Relaxed structures from a DFT study of these cases:
- Al on Zn's site with added H near the interface of amorphous Al2O3 on amorphous InGaZn4O7
- Al on Zn's site near the interface of amorphous Al2O3 on amorphous InGaZn4O7

They can include metastable forms and reference structures, such as a clean host or a free molecule. Learned potentials proposed many of the starting structures, and made any amorphous part.

A periodic cell (Al53Ga11In11O155Zn43, net moment 1 μB), relaxed in HSE06:
273
Lattice="11 0 0 0 11 0 0 0 25.5228" pbc="T T T"
Al 3.628 1.343 0.02
Zn 3.572 4.383 0.035
Zn 0.569 1.345 0.195
O 5.517 3.876 0.15
O 8.571 7.761 0.167
Al 10.7 4.583 0.321
Zn 2.241 6.976 0.368
Zn 10.525 7.899 0.417
Zn 5.099 8.632 0.367
Ga 6.649 0.496 0.493
O 7.013 9.727 0.57
In 7.585 5.823 0.662
O 3.208 8.843 0.763
Zn 8.622 2.3 1.408
O 3.01 5.61 1.42
O 6.022 7.204 1.413
O 3.966 1.861 1.676
O 10.436 1.553 1.817
O 7.764 3.985 2.048
O 6.876 1.362 2.095
O 10.884 4.476 2.101
O 0.883 7.6 2.077
In 7.753 8.451 2.12
In 5.718 3.197 2.266
Zn 4.48 6.515 2.38
O 8.67 6.583 2.542
Zn 1.377 5.69 2.574
Zn 2.38 8.898 2.611
Zn 10.706 10.905 2.799
Ga 3.073 0.973 3.042
O 9.544 9.35 2.983
O 1.691 10.693 3.03
Zn 0.34 2.803 3.159
O 4.892 4.877 3.326
Zn 10.518 7.688 3.523
In 8.928 4.824 3.638
O 3.814 7.913 3.619
O 6.976 9.568 3.668
O 4.424 0.006 3.821
Zn 6.347 0.629 3.841
O 2.189 2.453 3.793
O 5.544 2.516 4.375
Zn 5.271 8.973 4.449
O 1.947 5.481 4.46
Ga 8.666 9.998 4.636
O 10.203 3.405 4.689
In 3.432 3.883 4.654
O 10.295 0.16 4.798
O 0.983 8.417 4.837
Zn 5.777 5.743 4.851
O 9.948 6.363 5.04
Zn 2.648 7.303 5.091
Zn 1.097 10.383 5.113
O 7.592 5.018 5.302
O 7.682 0.417 5.378
O 6.386 7.386 5.602
Zn 4.304 0.557 5.688
In 0.365 4.858 5.763
Zn 9.441 1.576 5.922
Ga 8.167 6.875 5.936
O 8.938 8.672 5.906
O 4.66 4.662 6.096
O 2.449 0.285 6.179
In 6.461 3.226 6.17
O 5.016 9.752 6.223
In 10.824 8.024 6.563
O 1.816 3.631 6.702
O 3.309 7.689 6.872
Zn 6.617 10.775 6.902
Zn 1.525 1.704 7.003
O 5.414 1.454 7.052
O 8.212 2.483 7.158
Zn 5.381 8.111 7.251
Zn 2.896 9.618 7.362
O 0.531 6.23 7.46
O 0.863 9.472 7.533
O 10.722 1.493 7.61
O 8.668 6.849 7.808
Zn 4.679 5.132 7.981
O 6.224 3.997 8.199
Zn 2.31 6.828 8.251
O 6.73 9.589 8.437
Zn 4.228 1.215 8.574
Zn 9.707 2.882 8.551
Ga 1.964 3.872 8.553
O 5.685 6.734 8.607
Zn 0.075 10.839 8.609
Zn 7.318 5.543 8.717
Zn 6.993 2.313 8.772
O 2.567 2.163 8.932
O 3.853 10.325 8.935
Zn 10.231 5.774 8.962
O 3.123 5.155 9.149
In 8.302 8.498 9.149
O 8.787 4.484 9.411
O 0.389 4.078 9.454
O 9.526 10.107 9.682
O 5.687 1.4 9.945
O 2.269 7.749 9.89
O 8.575 2.036 10.097
Zn 5.666 10.234 10.069
O 1.177 10.997 10.259
O 10.352 7.071 10.482
Zn 5.592 7.253 10.453
O 7.635 7.171 10.642
In 2.84 9.618 10.661
Ga 8.556 0.344 10.787
In 2.155 1.715 10.992
Ga 8.404 3.681 11.124
Ga 1.067 7.265 11.14
Zn 3.459 5.111 11.22
O 4.743 8.821 11.229
Zn 10.825 10.013 11.343
O 7.173 10.344 11.322
Ga 5.398 2.464 11.396
O 6.596 3.885 11.389
Zn 0.351 4.423 11.412
O 3.706 3.19 11.551
O 3.478 0.309 11.815
Al 8.981 6.903 11.769
O 9.523 5.065 11.887
O 4.929 6.139 11.968
O 0.658 2.648 12.122
O 1.688 5.758 12.086
O 1.156 8.839 12.074
O 9.713 0.316 12.22
O 9.341 8.453 12.64
Zn 6.438 5.29 12.793
O 8.494 2.658 12.888
Zn 4.7 7.862 12.975
Zn 7.727 9.555 12.983
O 5.63 1.626 13.143
Ga 10.178 1.895 13.086
Al 4.101 0.532 13.417
O 8.027 6.303 13.505
Zn 10.982 8.58 13.697
Zn 9.659 5.279 13.877
O 2.988 7.539 13.884
Al 2.007 6.065 14.046
Ga 7.122 2.417 14.104
Zn 4.299 3.247 14.058
O 6.327 8.33 14.081
Zn 1.537 2.711 14.153
O 2.728 4.427 14.239
O 0.223 6.675 14.249
O 3.156 1.665 14.26
O 6.207 4.068 14.337
O 4.215 9.989 14.341
O 0.185 1.245 14.411
O 10.575 3.758 14.416
O 7.226 10.619 14.59
O 1.216 9.627 14.839
Al 7.567 7.337 14.938
Al 2.838 8.926 14.948
Al 5.789 9.764 15.242
Al 0.364 0.007 15.562
O 7.804 1.881 15.753
O 9.035 7.848 15.806
Al 8.121 0.171 15.972
Al 5.902 4.773 16.049
O 4.349 5.679 16.007
O 1.832 5.999 15.997
O 9.714 10.424 15.955
O 4.595 3.23 16.141
Al 10.786 3.788 16.132
Al 2.978 4.42 16.148
Al 0.211 6.711 16.07
O 6.818 6.371 16.175
O 1.508 3.25 16.269
O 5.341 0.16 16.544
O 10.109 5.433 16.591
O 3.167 8.414 16.587
O 6.363 8.893 16.681
O 7.403 4.157 16.967
Al 9.725 8.962 16.958
O 0.906 0.549 17.058
Al 4.847 1.776 17.106
O 0.325 8.188 17.072
O 9.848 2.893 17.245
Al 3.506 6.478 17.401
Al 1.63 1.996 17.541
Al 7.966 2.532 17.514
Al 8.565 5.346 17.55
O 7.737 0.004 17.716
Al 6.421 7.448 17.77
Al 1.919 8.645 17.84
O 3.296 1.523 17.938
O 3.076 4.715 17.931
Al 6.086 10.237 17.97
O 6.173 2.339 18.193
O 5.028 6.547 18.416
O 7.783 6.59 18.536
O 2.421 7.185 18.619
O 9.482 9.428 18.656
O 2.22 10.035 18.831
O 1.096 2.939 18.925
O 8.792 1.893 19.072
Al 10.199 3.068 19.105
O 9.171 4.573 19.102
O 5.984 8.808 19.058
Al 8.944 0.134 19.231
Al 3.34 0.33 19.249
O 5.1 0.125 19.317
Al 2.519 4.185 19.493
Al 5.746 3.094 19.71
O 6.456 4.69 20.037
O 3.953 3.101 20.096
O 1.14 5.29 20.065
Al 8.177 5.628 20.147
Al 5.195 5.928 20.064
O 0.735 8.409 20.128
Al 10.007 8.508 20.055
O 10.678 0.25 20.249
Al 2.035 6.952 20.329
O 9.317 7.008 20.448
Al 1.184 10.144 20.417
O 7.764 10.8 20.546
O 3.576 5.571 20.621
Al 5.055 8.634 20.558
O 2.454 0.414 20.78
Al 6.117 0.34 20.864
O 10.534 3.022 20.935
O 3.325 8.324 20.962
O 5.916 2.065 21.131
O 5.87 7.148 21.172
Al 0.573 4.354 21.415
O 9.529 9.188 21.635
O 5.309 9.974 21.649
Al 10.753 1.42 21.661
Al 4.272 2.626 21.838
O 2.195 3.759 22.023
O 8.382 5.547 22.011
O 1.848 6.637 22.127
Al 9.034 7.296 22.179
Al 8.415 10.483 22.218
O 0.952 10.075 22.345
O 9.243 1.123 22.513
Al 3.293 5.327 22.497
Al 2.357 0.317 22.572
Al 2.992 8.059 22.736
O 3.972 1.14 22.751
O 4.726 4.076 22.802
O 1.079 1.617 22.911
O 10.791 4.814 22.947
O 6.845 0.323 22.968
O 7.642 7.931 23
O 4.227 6.817 23.14
Al 5.989 7.208 23.075
Al 8.96 4.587 23.334
O 10.45 7.489 23.25
O 7.564 3.378 23.387
Al 10.624 9.303 23.359
Al 5.076 10.555 23.374
Al 7.907 1.658 23.536
O 3.265 9.839 23.465
Al 0.833 6.353 23.642
Al 1.656 3.263 23.755
O 8.97 9.941 23.881
Al 6.048 4.213 23.996
O 2.287 5.083 24.068
O 5.764 8.862 24.08
O 6.55 5.872 24.202
O 1.957 7.859 24.206
Al 7.709 8.884 24.549
O 3.026 2.73 24.74
Al 2.128 9.565 24.988
O 5.056 0.405 25.063
O 0.402 3.163 25.076
O 9.086 4.743 25.111
O 0.309 9.524 25.062
O 8.017 1.47 25.258
O 0.356 6.15 25.403
O 2.181 0.318 25.47

A periodic cell (Al53Ga11HIn11O155Zn43, charge +2), relaxed in r2SCAN:
274
Lattice="11 0 0 0 11 0 0 0 25.5228" pbc="T T T"
O 2.183 0.314 0.02
Al 3.623 1.349 0.049
Zn 3.567 4.383 0.049
Zn 0.562 1.331 0.208
O 5.522 3.897 0.171
O 8.561 7.75 0.188
Zn 2.277 6.942 0.345
Al 10.685 4.58 0.354
Zn 10.524 7.899 0.423
Zn 5.096 8.643 0.389
Ga 6.649 0.504 0.515
In 7.556 5.822 0.65
O 7.006 9.732 0.597
O 3.211 8.827 0.789
Zn 8.62 2.331 1.405
O 6.029 7.202 1.446
O 3.001 5.596 1.452
O 3.962 1.891 1.704
O 10.425 1.581 1.844
O 6.88 1.383 2.123
O 7.762 4.011 2.07
O 0.872 7.615 2.092
In 7.752 8.464 2.14
O 10.851 4.487 2.151
In 5.707 3.208 2.268
Zn 4.47 6.527 2.381
Zn 1.354 5.719 2.574
O 8.74 6.64 2.616
Zn 2.363 8.897 2.613
Zn 10.693 10.921 2.79
Ga 3.064 0.975 3.045
O 9.539 9.384 3.006
O 1.677 10.7 3.037
Zn 0.343 2.801 3.175
O 4.899 4.894 3.337
Zn 10.482 7.683 3.502
In 8.951 4.836 3.643
O 3.81 7.921 3.624
O 6.964 9.586 3.698
Zn 6.341 0.617 3.837
O 2.171 2.445 3.826
O 4.414 10.99 3.819
O 5.468 2.505 4.404
Zn 5.242 9.002 4.44
O 1.945 5.492 4.456
Ga 8.669 10.029 4.65
O 10.215 3.409 4.725
In 3.438 3.885 4.651
O 10.309 0.19 4.817
Zn 5.77 5.791 4.837
O 0.984 8.431 4.829
O 9.959 6.377 5.098
Zn 2.645 7.307 5.082
Zn 1.118 10.399 5.073
O 7.585 5.034 5.296
O 7.676 0.456 5.384
O 6.396 7.409 5.61
Zn 4.336 0.612 5.672
In 0.376 4.878 5.77
Zn 9.45 1.61 5.913
Ga 8.175 6.896 5.94
O 8.937 8.705 5.928
O 4.655 4.704 6.093
O 2.472 0.293 6.16
In 6.46 3.263 6.154
O 5.007 9.774 6.233
In 10.837 8.049 6.561
O 1.823 3.631 6.682
O 3.324 7.689 6.853
Zn 6.629 10.786 6.903
Zn 1.53 1.7 6.967
O 5.437 1.473 7.067
O 8.234 2.532 7.144
Zn 5.389 8.132 7.242
Zn 2.944 9.631 7.318
O 0.553 6.239 7.469
O 10.735 1.524 7.599
O 0.911 9.451 7.585
O 8.685 6.867 7.815
Zn 4.674 5.157 7.971
O 6.217 4.017 8.197
Zn 2.328 6.851 8.239
Zn 9.724 2.924 8.531
Ga 1.968 3.87 8.533
O 6.744 9.627 8.452
Zn 4.236 1.226 8.57
O 5.694 6.757 8.589
Zn 0.105 10.87 8.575
Zn 6.987 2.32 8.73
Zn 7.314 5.561 8.698
O 2.575 2.164 8.915
Zn 10.233 5.805 8.948
O 3.883 10.332 8.916
O 3.119 5.159 9.132
In 8.32 8.517 9.157
O 0.38 4.085 9.419
O 8.789 4.526 9.39
O 9.555 10.144 9.657
O 5.712 1.404 9.938
O 2.328 7.724 9.903
O 8.591 2.084 10.054
Zn 5.691 10.266 10.091
O 1.16 0.036 10.251
Zn 5.608 7.279 10.427
O 10.336 7.121 10.458
In 2.832 9.647 10.611
Ga 8.546 0.389 10.687
O 7.627 7.204 10.66
In 2.154 1.744 10.992
Ga 8.388 3.723 11.096
Ga 1.061 7.282 11.11
Zn 3.428 5.1 11.171
O 4.76 8.838 11.242
Zn 10.835 10.061 11.343
O 7.22 10.356 11.337
Ga 5.409 2.482 11.383
O 6.576 3.933 11.353
Zn 0.333 4.435 11.376
O 3.707 3.198 11.551
O 3.496 0.318 11.778
Al 8.98 6.945 11.782
O 9.518 5.095 11.869
O 4.892 6.137 11.913
O 1.181 8.869 12.036
O 0.626 2.669 12.101
O 1.663 5.762 12.059
O 9.64 0.335 12.24
O 9.398 8.503 12.641
O 8.447 2.679 12.841
Zn 6.41 5.328 12.769
Zn 4.363 7.786 12.819
Zn 8.225 10.023 13
O 5.641 1.623 13.126
Ga 10.151 1.989 13.123
H 6.49 8.555 13.231
Al 4.111 0.519 13.389
O 8.021 6.352 13.478
Zn 0.053 8.567 13.676
Zn 9.62 5.25 13.858
O 2.866 7.519 13.909
Zn 4.28 3.255 14.032
Al 1.916 6.015 14.037
Ga 7.097 2.473 14.091
O 6.199 8.204 14.088
Zn 1.551 2.656 14.157
O 2.685 4.397 14.207
O 0.143 6.647 14.202
O 0.202 1.194 14.34
O 3.174 1.642 14.258
O 6.179 4.112 14.308
O 4.202 9.963 14.316
O 10.48 3.685 14.393
O 7.229 10.507 14.586
O 1.212 9.621 14.839
Al 7.604 7.309 14.966
Al 2.822 8.92 14.976
Al 5.726 9.802 15.286
Al 0.344 10.998 15.545
O 7.766 1.859 15.712
O 9.067 7.819 15.814
O 1.733 5.952 15.947
O 9.689 10.407 15.916
Al 8.099 0.158 15.971
Al 5.861 4.778 16.044
O 4.298 5.69 15.987
Al 0.126 6.712 16.044
O 4.58 3.239 16.111
Al 10.743 3.756 16.119
Al 2.922 4.429 16.131
O 1.47 3.22 16.237
O 6.782 6.373 16.158
O 5.331 0.16 16.526
O 10.057 5.397 16.551
O 3.171 8.402 16.601
O 6.353 8.879 16.657
O 7.374 4.144 16.948
Al 9.73 8.967 16.97
O 0.862 0.535 17.05
Al 4.82 1.789 17.088
O 0.322 8.178 17.064
O 9.81 2.853 17.233
Al 3.52 6.465 17.431
Al 1.603 1.978 17.533
Al 7.935 2.513 17.514
Al 8.545 5.317 17.557
O 7.72 0.01 17.709
Al 6.412 7.441 17.779
O 3.275 1.515 17.916
O 3.041 4.707 17.913
Al 1.907 8.632 17.859
Al 6.073 10.238 17.986
O 6.147 2.329 18.181
O 5.039 6.505 18.417
O 7.783 6.586 18.524
O 2.423 7.171 18.629
O 9.466 9.432 18.659
O 2.211 10.04 18.828
O 1.071 2.93 18.91
O 5.957 8.794 19.048
O 8.756 1.894 19.093
Al 10.18 3.051 19.116
O 9.165 4.561 19.1
O 5.09 0.124 19.317
Al 8.94 0.138 19.255
Al 3.328 0.339 19.253
Al 2.497 4.174 19.485
Al 5.736 3.085 19.712
O 6.458 4.678 20.045
O 3.933 3.093 20.087
O 1.125 5.281 20.072
Al 5.192 5.914 20.085
O 0.723 8.404 20.113
Al 9.992 8.501 20.059
Al 8.175 5.615 20.159
O 10.665 0.252 20.254
Al 2.019 6.945 20.341
Al 1.176 10.14 20.42
O 9.306 6.998 20.455
O 3.564 5.569 20.629
Al 5.033 8.634 20.567
O 7.745 10.784 20.552
O 2.441 0.423 20.786
Al 6.102 0.339 20.879
O 10.525 3.017 20.946
O 3.301 8.33 20.971
O 5.899 2.064 21.139
O 5.858 7.15 21.178
Al 0.565 4.349 21.431
O 9.524 9.183 21.644
Al 10.74 1.417 21.679
O 5.29 9.972 21.661
Al 4.246 2.629 21.843
O 2.189 3.751 22.047
O 8.377 5.539 22.027
O 1.827 6.635 22.143
Al 9.023 7.291 22.191
Al 8.398 10.47 22.231
O 0.95 10.06 22.349
O 9.226 1.115 22.52
Al 3.285 5.331 22.513
Al 2.35 0.314 22.581
Al 2.968 8.071 22.75
O 3.962 1.141 22.768
O 4.715 4.082 22.806
O 1.063 1.606 22.946
O 6.829 0.319 22.988
O 10.79 4.799 22.975
O 7.629 7.938 23.007
Al 5.972 7.219 23.085
O 4.209 6.831 23.154
Al 8.956 4.571 23.347
O 10.431 7.486 23.28
O 7.551 3.373 23.4
Al 10.615 9.306 23.375
Al 5.066 10.562 23.393
O 3.252 9.847 23.496
Al 7.896 1.653 23.55
Al 0.815 6.351 23.663
Al 1.643 3.258 23.781
O 8.961 9.941 23.9
Al 6.038 4.213 23.996
O 2.283 5.089 24.096
O 5.757 8.867 24.105
O 6.532 5.879 24.207
O 1.936 7.864 24.23
Al 7.699 8.884 24.564
O 3.027 2.732 24.756
Al 2.122 9.567 25.023
O 5.051 0.412 25.093
O 0.401 3.158 25.123
O 9.074 4.729 25.135
O 0.298 9.542 25.088
O 8.021 1.474 25.279
O 0.35 6.144 25.437

A periodic cell (Al53Ga11HIn11O155Zn43, charge +2), relaxed in r2SCAN:
274
Lattice="11 0 0 0 11 0 0 0 25.5228" pbc="T T T"
O 2.183 0.315 0.004
Al 3.622 1.352 0.031
Zn 3.559 4.375 0.043
Zn 0.552 1.319 0.188
O 5.512 3.886 0.17
O 8.559 7.755 0.193
Zn 2.285 6.936 0.332
Al 10.678 4.574 0.351
Zn 10.522 7.894 0.412
Zn 5.093 8.649 0.396
Ga 6.645 0.505 0.512
O 7.004 9.734 0.601
In 7.554 5.829 0.652
O 3.207 8.826 0.785
Zn 8.618 2.331 1.392
O 3.005 5.593 1.442
O 6.029 7.208 1.45
O 3.956 1.901 1.686
O 10.421 1.576 1.833
O 6.877 1.388 2.115
O 7.759 4.009 2.058
O 10.848 4.481 2.15
O 0.872 7.609 2.081
In 7.749 8.467 2.145
In 5.703 3.21 2.26
Zn 4.468 6.526 2.373
Zn 1.36 5.712 2.557
O 8.732 6.636 2.612
Zn 2.352 8.898 2.603
Zn 10.678 10.918 2.782
Ga 3.057 0.981 3.019
O 9.536 9.377 3.021
O 1.669 10.708 3.016
Zn 0.347 2.789 3.161
O 4.901 4.897 3.331
Zn 10.483 7.673 3.477
In 8.958 4.823 3.621
O 3.809 7.928 3.604
O 6.969 9.596 3.702
O 4.41 0.002 3.795
Zn 6.341 0.629 3.829
O 2.175 2.448 3.816
O 5.466 2.515 4.4
O 1.967 5.489 4.434
Zn 5.229 9.025 4.405
O 10.218 3.4 4.716
In 3.457 3.874 4.652
Ga 8.671 10.031 4.665
O 10.309 0.192 4.817
Zn 5.778 5.79 4.823
O 0.998 8.445 4.799
Zn 1.124 10.415 5.045
O 9.973 6.386 5.072
Zn 2.652 7.307 5.06
O 7.597 5.02 5.273
O 7.686 0.484 5.362
Zn 4.313 0.631 5.647
O 6.417 7.408 5.584
In 0.4 4.863 5.729
Zn 9.456 1.619 5.915
Ga 8.188 6.869 5.906
O 8.934 8.718 5.975
O 4.674 4.705 6.096
O 2.457 0.295 6.155
In 6.469 3.275 6.168
O 4.998 9.793 6.194
In 10.864 8.038 6.523
O 1.838 3.627 6.67
O 3.327 7.707 6.825
Zn 6.602 10.841 6.855
O 5.412 1.506 7.039
Zn 1.538 1.701 6.997
O 8.237 2.525 7.165
Zn 5.378 8.143 7.191
Zn 2.944 9.644 7.305
O 0.611 6.226 7.405
O 10.734 1.509 7.605
O 0.918 9.411 7.603
O 8.717 6.807 7.759
Zn 4.701 5.172 7.973
O 6.253 4.048 8.221
Zn 2.357 6.874 8.231
O 6.723 9.676 8.382
Ga 1.993 3.895 8.52
Zn 4.245 1.252 8.562
Zn 9.726 2.873 8.579
O 5.683 6.795 8.558
Zn 0.097 10.842 8.557
Zn 7.01 2.341 8.762
Zn 7.332 5.597 8.771
Zn 10.275 5.718 8.807
O 2.583 2.183 8.896
In 8.327 8.571 8.925
O 3.896 10.354 8.887
O 3.135 5.183 9.128
O 0.403 4.079 9.419
O 8.82 4.502 9.441
O 9.548 10.124 9.651
O 5.71 1.431 9.934
O 2.439 7.737 9.909
Zn 5.686 10.276 10.037
O 8.58 2.04 10.104
O 1.217 0.048 10.199
O 10.509 7.078 10.256
O 7.688 7.168 10.422
Zn 5.579 7.321 10.393
In 2.88 9.667 10.609
Ga 8.552 0.335 10.78
In 2.159 1.783 10.975
Ga 8.386 3.699 11.137
Ga 1.162 7.272 11.084
Zn 3.471 5.153 11.192
O 4.782 8.874 11.229
Zn 10.905 10.152 11.306
O 7.18 10.31 11.3
Ga 5.403 2.508 11.381
O 6.584 3.952 11.399
Zn 0.31 4.459 11.386
Al 9.144 6.912 11.361
O 3.707 3.239 11.518
O 3.49 0.353 11.759
O 9.454 5.197 11.916
O 4.949 6.192 11.919
O 1.071 8.839 12.016
O 0.595 2.678 12.061
O 1.667 5.758 12.061
O 9.691 0.283 12.24
O 9.173 8.163 12.649
Zn 6.378 5.33 12.846
O 8.479 2.687 12.856
Zn 4.652 7.883 12.954
Zn 7.603 9.489 12.964
O 5.634 1.645 13.116
Ga 10.156 1.915 13.077
Al 4.093 0.559 13.375
H 8.319 7.083 13.387
Zn 10.91 8.538 13.626
O 2.943 7.549 13.843
Zn 9.649 5.343 13.923
O 7.897 6.31 13.889
Ga 7.11 2.441 14.096
Zn 1.514 2.737 14.149
Zn 4.289 3.268 14.054
Al 1.978 6.071 14.06
O 6.235 8.316 14.102
O 3.135 1.698 14.199
O 2.71 4.436 14.226
O 6.19 4.089 14.349
O 0.187 6.685 14.27
O 4.168 10.021 14.298
O 0.192 1.26 14.371
O 10.539 3.768 14.389
O 7.187 10.571 14.582
O 1.149 9.61 14.736
Al 2.785 8.951 14.903
Al 7.346 7.521 15.301
Al 5.704 9.789 15.256
Al 0.351 10.996 15.504
O 7.784 1.861 15.722
Al 8.113 0.152 15.939
O 8.964 7.878 15.918
O 9.71 10.43 15.927
O 4.326 5.66 16.034
O 1.809 5.989 15.997
O 4.581 3.204 16.133
Al 10.74 3.773 16.123
Al 5.872 4.726 16.103
Al 0.194 6.709 16.108
Al 2.938 4.408 16.153
O 1.475 3.236 16.255
O 6.764 6.314 16.375
O 3.16 8.491 16.542
O 5.309 0.109 16.558
O 10.067 5.426 16.587
O 6.402 8.803 16.625
O 0.946 0.492 16.998
O 7.4 4.109 16.971
Al 9.74 9.002 16.994
Al 4.825 1.754 17.113
O 0.333 8.212 17.062
O 9.843 2.83 17.233
Al 1.603 1.963 17.526
Al 7.965 2.494 17.517
Al 3.503 6.419 17.463
Al 8.5 5.365 17.56
O 7.732 10.984 17.692
Al 1.939 8.679 17.816
O 3.278 1.518 17.94
O 3.045 4.68 17.944
Al 6.384 7.421 17.893
Al 6.088 10.245 17.991
O 6.158 2.306 18.191
O 4.99 6.517 18.497
O 7.767 6.589 18.636
O 2.408 7.202 18.605
O 9.482 9.429 18.692
O 1.075 2.9 18.924
O 2.217 10.043 18.854
O 5.942 8.808 19.047
O 8.771 1.878 19.091
Al 10.186 3.054 19.111
O 9.156 4.554 19.09
O 5.097 0.127 19.33
Al 8.952 0.126 19.267
Al 3.331 0.345 19.274
Al 2.493 4.145 19.514
Al 5.743 3.064 19.72
O 3.939 3.07 20.111
O 6.451 4.655 20.071
O 1.12 5.281 20.055
Al 5.184 5.885 20.137
O 0.73 8.403 20.148
Al 10.005 8.477 20.077
Al 8.193 5.596 20.184
O 10.672 0.253 20.269
Al 2.004 6.953 20.328
Al 1.179 10.137 20.434
O 9.375 6.953 20.495
O 3.549 5.55 20.649
Al 5.017 8.622 20.572
O 7.746 10.774 20.554
O 2.444 0.42 20.807
Al 6.106 0.325 20.89
O 10.512 3.031 20.949
O 3.293 8.318 20.972
O 5.915 2.051 21.155
O 5.85 7.149 21.195
Al 0.542 4.375 21.427
Al 10.736 1.43 21.678
O 9.517 9.17 21.651
O 5.285 9.959 21.664
Al 4.274 2.611 21.858
O 2.155 3.764 22.044
O 8.346 5.541 22.047
O 1.81 6.631 22.141
Al 9.023 7.287 22.209
Al 8.4 10.465 22.233
O 0.948 10.056 22.368
O 9.22 1.116 22.517
Al 3.264 5.325 22.516
Al 2.345 0.312 22.596
Al 2.955 8.063 22.748
O 3.965 1.133 22.785
O 4.705 4.076 22.814
O 1.056 1.605 22.95
O 6.826 0.307 22.987
O 10.767 4.813 22.976
O 7.624 7.936 23.018
Al 5.963 7.22 23.096
O 4.196 6.825 23.161
O 10.42 7.491 23.31
O 7.541 3.37 23.405
Al 8.943 4.569 23.354
Al 10.613 9.309 23.387
Al 5.061 10.549 23.396
Al 7.888 1.65 23.545
O 3.252 9.837 23.497
Al 0.803 6.35 23.665
Al 1.629 3.257 23.772
O 8.959 9.944 23.906
Al 6.03 4.213 24.001
O 2.269 5.088 24.099
O 5.752 8.864 24.113
O 6.52 5.879 24.22
O 1.922 7.864 24.23
Al 7.697 8.887 24.568
O 3.016 2.732 24.743
Al 2.119 9.565 25.02
O 5.049 0.405 25.094
O 0.388 3.153 25.116
O 9.065 4.727 25.139
O 0.294 9.549 25.101
O 8.019 1.469 25.273
O 0.347 6.137 25.442
